Relaxed structures from a DFT study of Si2H6 adsorbed on Si-terminated CoSi2(111) precovered with 3.6 CO per nm²

They can include metastable forms and reference structures, such as a clean host or a free molecule. Learned potentials proposed many of the starting structures, and made any amorphous part.

A slab (C4Co36H6O4Si74), relaxed in rev-vdW-DF2 with the first 54 atoms held:
124
Lattice="11.3475 0 0 -5.6737 9.8272 0 0 0 30" pbc="T T F"
Si 0 2.184 6
Si 3.783 2.184 6
Si 7.565 2.184 6
Si -1.891 5.46 6
Si 1.891 5.46 6
Si 5.674 5.46 6
Si -3.782 8.735 6
Si 0 8.735 6
Si 3.783 8.735 6
Co 1.891 1.092 6.772
Co 5.674 1.092 6.772
Co 9.456 1.092 6.772
Co 0 4.368 6.772
Co 3.783 4.368 6.772
Co 7.565 4.368 6.772
Co -1.891 7.643 6.772
Co 1.891 7.643 6.772
Co 5.674 7.643 6.772
Si 0 0 7.544
Si 3.783 0 7.544
Si 7.565 0 7.544
Si -1.891 3.276 7.544
Si 1.891 3.276 7.544
Si 5.674 3.276 7.544
Si -3.783 6.552 7.544
Si 0 6.552 7.544
Si 3.783 6.552 7.544
Si 1.891 1.092 9.088
Si 5.674 1.092 9.088
Si 9.456 1.092 9.088
Si 0 4.368 9.088
Si 3.783 4.368 9.088
Si 7.565 4.368 9.088
Si -1.891 7.643 9.088
Si 1.891 7.643 9.088
Si 5.674 7.643 9.088
Co 0 0 9.861
Co 3.783 0 9.861
Co 7.565 0 9.861
Co -1.891 3.276 9.861
Co 1.891 3.276 9.861
Co 5.674 3.276 9.861
Co -3.783 6.552 9.861
Co 0 6.552 9.861
Co 3.783 6.552 9.861
Si 0 2.184 10.633
Si 3.783 2.184 10.633
Si 7.565 2.184 10.633
Si -1.891 5.46 10.633
Si 1.891 5.46 10.633
Si 5.674 5.46 10.633
Si -3.782 8.735 10.633
Si 0 8.735 10.633
Si 3.783 8.735 10.633
Si -0.011 0.025 12.167
Si 3.755 0.017 12.178
Si 1.899 3.275 12.161
Si 5.659 3.305 12.162
Si 9.429 3.273 12.166
Si 3.753 6.545 12.162
Si 7.555 6.54 12.177
Si 0.005 6.569 12.177
Si 1.895 9.824 12.166
Co -0.012 2.212 12.949
Co 7.534 2.18 12.945
Co -1.882 5.454 12.945
Co -3.813 8.733 12.947
Co 3.789 8.73 12.947
Co -0.01 8.765 12.949
Co 3.792 2.204 12.998
Co 1.88 5.443 12.999
Co 5.64 5.48 12.997
Si 1.875 1.1 13.693
Si 5.663 1.101 13.722
Si 9.442 1.099 13.684
Si -0.014 4.373 13.72
Si 7.554 4.374 13.685
Si -1.905 7.651 13.68
Si 1.879 7.654 13.692
Si 5.657 7.656 13.723
Si 3.768 4.377 13.751
Si -0.05 2.235 15.221
Si 7.523 2.156 15.218
Si -1.869 5.445 15.227
Si -3.849 8.724 15.229
Si -0.024 8.803 15.232
Si 3.804 8.754 15.22
Si 3.798 2.191 15.281
Si 1.844 5.444 15.281
Si 5.637 5.511 15.279
Co 1.865 1.101 16.005
Co 9.431 1.105 16.012
Co 7.545 4.38 15.992
Co -1.916 7.655 15.988
Co 1.865 7.663 16.004
Co 5.644 1.106 16.365
Co -0.022 4.387 16.364
Co 3.757 4.384 16.381
Co 5.654 7.656 16.359
Si 1.857 3.181 16.641
Si 5.75 3.337 16.634
Si -3.704 6.515 16.641
Si 3.673 6.631 16.639
Si -0.033 6.678 16.641
Si -2.005 9.776 16.645
Si -0.026 0.117 16.654
Si 9.346 3.238 16.654
Si 1.955 9.793 16.657
C 5.645 1.112 18.108
C -0.031 4.439 18.106
C 3.767 4.388 18.129
C 5.701 7.678 18.102
O 5.649 1.135 19.271
O 3.774 4.392 19.291
O -0.022 4.465 19.269
O 5.718 7.693 19.264
H 8.063 5.444 19.465
H -0.41 7.744 19.572
H -2.469 9.012 19.568
Si -1.65 8.037 20.359
Si -2.865 6.071 20.761
H -2.02 5.092 21.506
H 7.26 6.374 21.559
H -1.257 8.678 21.649

A slab (C4Co36H6O4Si74), relaxed in rev-vdW-DF2 with the first 54 atoms held:
124
Lattice="11.3475 0 0 -5.6737 9.8272 0 0 0 30" pbc="T T F"
Si 0 2.184 6
Si 3.783 2.184 6
Si 7.565 2.184 6
Si -1.891 5.46 6
Si 1.891 5.46 6
Si 5.674 5.46 6
Si -3.782 8.735 6
Si 0 8.735 6
Si 3.783 8.735 6
Co 1.891 1.092 6.772
Co 5.674 1.092 6.772
Co 9.456 1.092 6.772
Co 0 4.368 6.772
Co 3.783 4.368 6.772
Co 7.565 4.368 6.772
Co -1.891 7.643 6.772
Co 1.891 7.643 6.772
Co 5.674 7.643 6.772
Si 0 0 7.544
Si 3.783 0 7.544
Si 7.565 0 7.544
Si -1.891 3.276 7.544
Si 1.891 3.276 7.544
Si 5.674 3.276 7.544
Si -3.783 6.552 7.544
Si 0 6.552 7.544
Si 3.783 6.552 7.544
Si 1.891 1.092 9.088
Si 5.674 1.092 9.088
Si 9.456 1.092 9.088
Si 0 4.368 9.088
Si 3.783 4.368 9.088
Si 7.565 4.368 9.088
Si -1.891 7.643 9.088
Si 1.891 7.643 9.088
Si 5.674 7.643 9.088
Co 0 0 9.861
Co 3.783 0 9.861
Co 7.565 0 9.861
Co -1.891 3.276 9.861
Co 1.891 3.276 9.861
Co 5.674 3.276 9.861
Co -3.783 6.552 9.861
Co 0 6.552 9.861
Co 3.783 6.552 9.861
Si 0 2.184 10.633
Si 3.783 2.184 10.633
Si 7.565 2.184 10.633
Si -1.891 5.46 10.633
Si 1.891 5.46 10.633
Si 5.674 5.46 10.633
Si -3.782 8.735 10.633
Si 0 8.735 10.633
Si 3.783 8.735 10.633
Si -0.01 0.029 12.162
Si 1.896 3.27 12.161
Si 5.645 3.291 12.178
Si 9.443 3.262 12.177
Si 3.755 6.548 12.167
Si -3.778 6.566 12.177
Si -0.012 6.576 12.166
Si -1.924 9.825 12.162
Si 1.896 9.826 12.166
Co 7.534 2.178 12.949
Co -1.882 5.455 12.945
Co 1.861 5.455 12.949
Co 5.66 5.487 12.947
Co 3.79 8.732 12.947
Co -0.012 8.764 12.945
Co 0.009 2.202 12.999
Co 3.77 2.165 12.998
Co -3.817 8.755 12.997
Si 5.66 1.097 13.722
Si 9.441 1.098 13.692
Si -0.012 4.377 13.72
Si 3.767 4.378 13.693
Si 7.552 4.376 13.68
Si -1.902 7.65 13.686
Si 1.877 7.652 13.684
Si 5.655 7.652 13.723
Si 1.876 1.1 13.751
Si 7.494 2.171 15.232
Si -1.867 5.448 15.227
Si 1.822 5.477 15.221
Si 5.65 5.523 15.229
Si 3.777 8.708 15.22
Si 0.003 8.786 15.218
Si -0.01 2.232 15.281
Si 3.784 2.167 15.281
Si -3.846 8.742 15.279
Co 9.426 1.105 16.004
Co 3.761 4.386 16.005
Co 7.543 4.384 15.988
Co -1.912 7.655 15.993
Co 1.866 7.659 16.011
Co 1.864 1.106 16.381
Co 5.646 1.111 16.365
Co -0.028 4.377 16.364
Co 5.653 7.654 16.359
Si 11.224 0.056 16.639
Si 9.33 3.241 16.641
Si 1.957 3.353 16.641
Si 5.662 3.4 16.646
Si -3.712 6.502 16.641
Si -1.907 9.731 16.634
Si 3.668 6.516 16.654
Si -0.022 6.666 16.654
Si 1.953 9.79 16.657
C 1.866 1.098 18.129
C 5.644 1.108 18.109
C -0.078 4.358 18.106
C 5.656 7.601 18.101
O 1.866 1.093 19.291
O 5.627 1.093 19.271
O -0.096 4.335 19.269
O 5.652 7.579 19.264
H -2.579 6.673 19.471
H 8.222 3.031 19.572
H 6.091 4.177 19.572
Si 7.346 3.955 20.361
Si -2.911 5.994 20.765
H -1.641 5.753 21.51
H -3.789 6.897 21.564
H 6.99 3.293 21.651

A slab (C4Co36H6O4Si74), relaxed in rev-vdW-DF2 with the first 54 atoms held:
124
Lattice="11.3475 0 0 -5.6737 9.8272 0 0 0 30" pbc="T T F"
Si 0 2.184 6
Si 3.783 2.184 6
Si 7.565 2.184 6
Si -1.891 5.46 6
Si 1.891 5.46 6
Si 5.674 5.46 6
Si -3.782 8.735 6
Si 0 8.735 6
Si 3.783 8.735 6
Co 1.891 1.092 6.772
Co 5.674 1.092 6.772
Co 9.456 1.092 6.772
Co 0 4.368 6.772
Co 3.783 4.368 6.772
Co 7.565 4.368 6.772
Co -1.891 7.643 6.772
Co 1.891 7.643 6.772
Co 5.674 7.643 6.772
Si 0 0 7.544
Si 3.783 0 7.544
Si 7.565 0 7.544
Si -1.891 3.276 7.544
Si 1.891 3.276 7.544
Si 5.674 3.276 7.544
Si -3.783 6.552 7.544
Si 0 6.552 7.544
Si 3.783 6.552 7.544
Si 1.891 1.092 9.088
Si 5.674 1.092 9.088
Si 9.456 1.092 9.088
Si 0 4.368 9.088
Si 3.783 4.368 9.088
Si 7.565 4.368 9.088
Si -1.891 7.643 9.088
Si 1.891 7.643 9.088
Si 5.674 7.643 9.088
Co 0 0 9.861
Co 3.783 0 9.861
Co 7.565 0 9.861
Co -1.891 3.276 9.861
Co 1.891 3.276 9.861
Co 5.674 3.276 9.861
Co -3.783 6.552 9.861
Co 0 6.552 9.861
Co 3.783 6.552 9.861
Si 0 2.184 10.633
Si 3.783 2.184 10.633
Si 7.565 2.184 10.633
Si -1.891 5.46 10.633
Si 1.891 5.46 10.633
Si 5.674 5.46 10.633
Si -3.782 8.735 10.633
Si 0 8.735 10.633
Si 3.783 8.735 10.633
Si -0.01 0.03 12.162
Si 1.896 3.269 12.161
Si 5.646 3.292 12.177
Si 9.442 3.261 12.177
Si 3.756 6.548 12.167
Si -3.777 6.566 12.177
Si -0.012 6.575 12.167
Si -1.924 9.826 12.162
Si 1.897 9.826 12.166
Co -1.883 5.452 12.946
Co 1.862 5.455 12.948
Co 5.662 5.488 12.948
Co 3.792 8.732 12.947
Co -0.012 8.764 12.944
Co 0.008 2.203 13
Co 3.77 2.166 12.998
Co 7.534 2.177 12.95
Co -3.818 8.756 12.995
Si 5.66 1.096 13.722
Si 9.441 1.098 13.694
Si -0.011 4.378 13.721
Si 3.768 4.378 13.692
Si 7.551 4.374 13.685
Si -1.902 7.649 13.68
Si 1.878 7.652 13.681
Si 5.656 7.652 13.723
Si 1.876 1.101 13.751
Si 7.493 2.17 15.233
Si -1.869 5.443 15.228
Si 1.825 5.478 15.219
Si 5.651 5.525 15.231
Si 3.778 8.707 15.221
Si 0.001 8.786 15.218
Si -0.013 2.234 15.281
Si 3.785 2.167 15.282
Si -3.845 8.745 15.277
Co 9.425 1.104 16.006
Co 3.762 4.387 16.003
Co 7.541 4.381 15.997
Co -1.914 7.654 15.981
Co 1.866 7.658 16.008
Co 1.863 1.109 16.381
Co 5.645 1.107 16.366
Co -0.027 4.379 16.369
Co 5.656 7.656 16.363
Si 11.224 0.056 16.639
Si 9.33 3.24 16.647
Si 1.958 3.356 16.636
Si 5.659 3.399 16.646
Si -3.71 6.502 16.637
Si -0.023 6.665 16.649
Si -1.909 9.729 16.639
Si 3.67 6.519 16.656
Si 1.951 9.786 16.657
C 1.839 1.14 18.128
C 5.674 1.149 18.109
C -0.065 4.329 18.111
C 5.704 7.61 18.106
O 1.818 1.166 19.29
O 5.683 1.169 19.272
O -0.075 4.285 19.274
O 5.733 7.595 19.268
H -0.286 7.303 19.389
H -2.51 6.361 19.508
H -2.181 8.742 19.787
Si -1.606 7.399 20.098
Si -1.329 7.077 22.404
H -0.753 5.725 22.659
H -0.405 8.113 22.953
H -2.647 7.186 23.095

A slab (C4Co36H6O4Si74), relaxed in rev-vdW-DF2 with the first 54 atoms held:
124
Lattice="11.3475 0 0 -5.6737 9.8272 0 0 0 30" pbc="T T F"
Si 0 2.184 6
Si 3.783 2.184 6
Si 7.565 2.184 6
Si -1.891 5.46 6
Si 1.891 5.46 6
Si 5.674 5.46 6
Si -3.782 8.735 6
Si 0 8.735 6
Si 3.783 8.735 6
Co 1.891 1.092 6.772
Co 5.674 1.092 6.772
Co 9.456 1.092 6.772
Co 0 4.368 6.772
Co 3.783 4.368 6.772
Co 7.565 4.368 6.772
Co -1.891 7.643 6.772
Co 1.891 7.643 6.772
Co 5.674 7.643 6.772
Si 0 0 7.544
Si 3.783 0 7.544
Si 7.565 0 7.544
Si -1.891 3.276 7.544
Si 1.891 3.276 7.544
Si 5.674 3.276 7.544
Si -3.783 6.552 7.544
Si 0 6.552 7.544
Si 3.783 6.552 7.544
Si 1.891 1.092 9.088
Si 5.674 1.092 9.088
Si 9.456 1.092 9.088
Si 0 4.368 9.088
Si 3.783 4.368 9.088
Si 7.565 4.368 9.088
Si -1.891 7.643 9.088
Si 1.891 7.643 9.088
Si 5.674 7.643 9.088
Co 0 0 9.861
Co 3.783 0 9.861
Co 7.565 0 9.861
Co -1.891 3.276 9.861
Co 1.891 3.276 9.861
Co 5.674 3.276 9.861
Co -3.783 6.552 9.861
Co 0 6.552 9.861
Co 3.783 6.552 9.861
Si 0 2.184 10.633
Si 3.783 2.184 10.633
Si 7.565 2.184 10.633
Si -1.891 5.46 10.633
Si 1.891 5.46 10.633
Si 5.674 5.46 10.633
Si -3.782 8.735 10.633
Si 0 8.735 10.633
Si 3.783 8.735 10.633
Si -0.008 0.028 12.162
Si 1.898 3.27 12.161
Si 5.645 3.294 12.177
Si 9.443 3.264 12.177
Si 3.756 6.547 12.167
Si -3.777 6.566 12.177
Si -0.013 6.575 12.167
Si -1.925 9.825 12.162
Si 1.894 9.825 12.167
Co 7.532 2.18 12.948
Co -1.883 5.455 12.948
Co 1.861 5.455 12.949
Co 5.661 5.488 12.949
Co 3.79 8.73 12.944
Co -0.014 8.763 12.946
Co 0.012 2.203 12.995
Co 3.771 2.166 12.998
Co -3.816 8.754 12.999
Si 5.66 1.096 13.721
Si 9.441 1.098 13.68
Si -0.012 4.378 13.721
Si 3.767 4.379 13.694
Si 7.551 4.376 13.685
Si -1.903 7.649 13.691
Si 1.877 7.651 13.682
Si 5.655 7.652 13.724
Si 1.878 1.1 13.751
Si 7.492 2.172 15.23
Si -1.869 5.446 15.23
Si 1.822 5.477 15.222
Si 5.651 5.527 15.232
Si 3.778 8.707 15.218
Si 0.001 8.783 15.219
Si -0.007 2.232 15.277
Si 3.785 2.169 15.28
Si -3.845 8.74 15.281
Co 9.428 1.104 15.982
Co 3.761 4.386 16.006
Co 7.541 4.382 15.996
Co -1.912 7.651 16.002
Co 1.867 7.659 16.008
Co 1.869 1.106 16.381
Co 5.647 1.109 16.368
Co -0.028 4.375 16.366
Co 5.652 7.658 16.363
Si 11.224 0.061 16.636
Si 9.331 3.236 16.634
Si 1.956 3.354 16.641
Si 5.661 3.402 16.647
Si -3.714 6.501 16.649
Si -1.903 9.729 16.635
Si 3.668 6.518 16.655
Si -0.019 6.663 16.657
Si 1.953 9.791 16.651
C 1.903 1.107 18.128
C 5.614 1.167 18.11
C -0.098 4.359 18.109
C 5.669 7.619 18.107
O 1.931 1.109 19.29
O 5.575 1.197 19.272
O -0.131 4.342 19.271
O 5.677 7.605 19.27
H 2.637 9.722 19.413
H 8.58 2.297 19.473
H 10.493 0.852 19.799
Si 9.038 1.015 20.098
Si 8.609 0.997 22.403
H 7.145 1.157 22.644
H 3.389 9.532 22.995
H 9.338 2.118 23.065

A slab (C4Co36O4Si72), relaxed in rev-vdW-DF2 with the first 54 atoms held:
116
Lattice="11.3475 0 0 -5.6737 9.8272 0 0 0 30" pbc="T T F"
Si 0 2.184 6
Si 3.783 2.184 6
Si 7.565 2.184 6
Si -1.891 5.46 6
Si 1.891 5.46 6
Si 5.674 5.46 6
Si -3.782 8.735 6
Si 0 8.735 6
Si 3.783 8.735 6
Co 1.891 1.092 6.772
Co 5.674 1.092 6.772
Co 9.456 1.092 6.772
Co 0 4.368 6.772
Co 3.783 4.368 6.772
Co 7.565 4.368 6.772
Co -1.891 7.643 6.772
Co 1.891 7.643 6.772
Co 5.674 7.643 6.772
Si 0 0 7.544
Si 3.783 0 7.544
Si 7.565 0 7.544
Si -1.891 3.276 7.544
Si 1.891 3.276 7.544
Si 5.674 3.276 7.544
Si -3.783 6.552 7.544
Si 0 6.552 7.544
Si 3.783 6.552 7.544
Si 1.891 1.092 9.088
Si 5.674 1.092 9.088
Si 9.456 1.092 9.088
Si 0 4.368 9.088
Si 3.783 4.368 9.088
Si 7.565 4.368 9.088
Si -1.891 7.643 9.088
Si 1.891 7.643 9.088
Si 5.674 7.643 9.088
Co 0 0 9.861
Co 3.783 0 9.861
Co 7.565 0 9.861
Co -1.891 3.276 9.861
Co 1.891 3.276 9.861
Co 5.674 3.276 9.861
Co -3.783 6.552 9.861
Co 0 6.552 9.861
Co 3.783 6.552 9.861
Si 0 2.184 10.633
Si 3.783 2.184 10.633
Si 7.565 2.184 10.633
Si -1.891 5.46 10.633
Si 1.891 5.46 10.633
Si 5.674 5.46 10.633
Si -3.782 8.735 10.633
Si 0 8.735 10.633
Si 3.783 8.735 10.633
Si -0.011 0.024 12.167
Si 3.754 0.016 12.177
Si 1.898 3.274 12.161
Si 5.659 3.305 12.162
Si 9.428 3.275 12.167
Si 3.753 6.544 12.162
Si 7.555 6.539 12.177
Si 0.004 6.569 12.177
Si 1.894 9.824 12.167
Co -0.012 2.212 12.947
Co 7.534 2.181 12.946
Co -1.883 5.454 12.947
Co -3.813 8.731 12.948
Co 3.789 8.729 12.946
Co -0.011 8.764 12.949
Co 3.791 2.203 12.996
Co 1.88 5.442 12.998
Co 5.64 5.478 12.997
Si 1.874 1.099 13.691
Si 5.662 1.101 13.722
Si 9.442 1.099 13.682
Si -0.015 4.372 13.721
Si 7.554 4.374 13.691
Si -1.905 7.65 13.685
Si 1.878 7.653 13.691
Si 5.657 7.654 13.723
Si 3.768 4.375 13.751
Si -0.05 2.233 15.219
Si 7.522 2.157 15.218
Si -1.869 5.447 15.229
Si -3.851 8.721 15.229
Si -0.025 8.802 15.23
Si 3.803 8.753 15.218
Si 3.796 2.19 15.279
Si 1.843 5.444 15.28
Si 5.638 5.508 15.279
Co 1.864 1.101 16.002
Co 9.43 1.105 16.008
Co 7.546 4.381 16.002
Co -1.915 7.656 15.997
Co 1.865 7.663 16.003
Co 5.643 1.106 16.358
Co -0.023 4.385 16.359
Co 3.757 4.382 16.378
Co 5.652 7.654 16.356
Si 1.855 3.18 16.637
Si 5.748 3.334 16.637
Si -3.705 6.516 16.645
Si 3.672 6.629 16.635
Si -0.031 6.676 16.642
Si -2.008 9.777 16.642
Si -0.028 0.114 16.652
Si 9.347 3.235 16.652
Si 1.955 9.794 16.653
C 5.61 1.056 18.102
C -0.054 4.434 18.103
C 3.754 4.384 18.126
C 5.703 7.649 18.1
O 5.59 1.035 19.263
O 3.751 4.386 19.288
O -0.064 4.457 19.265
O 5.724 7.642 19.262
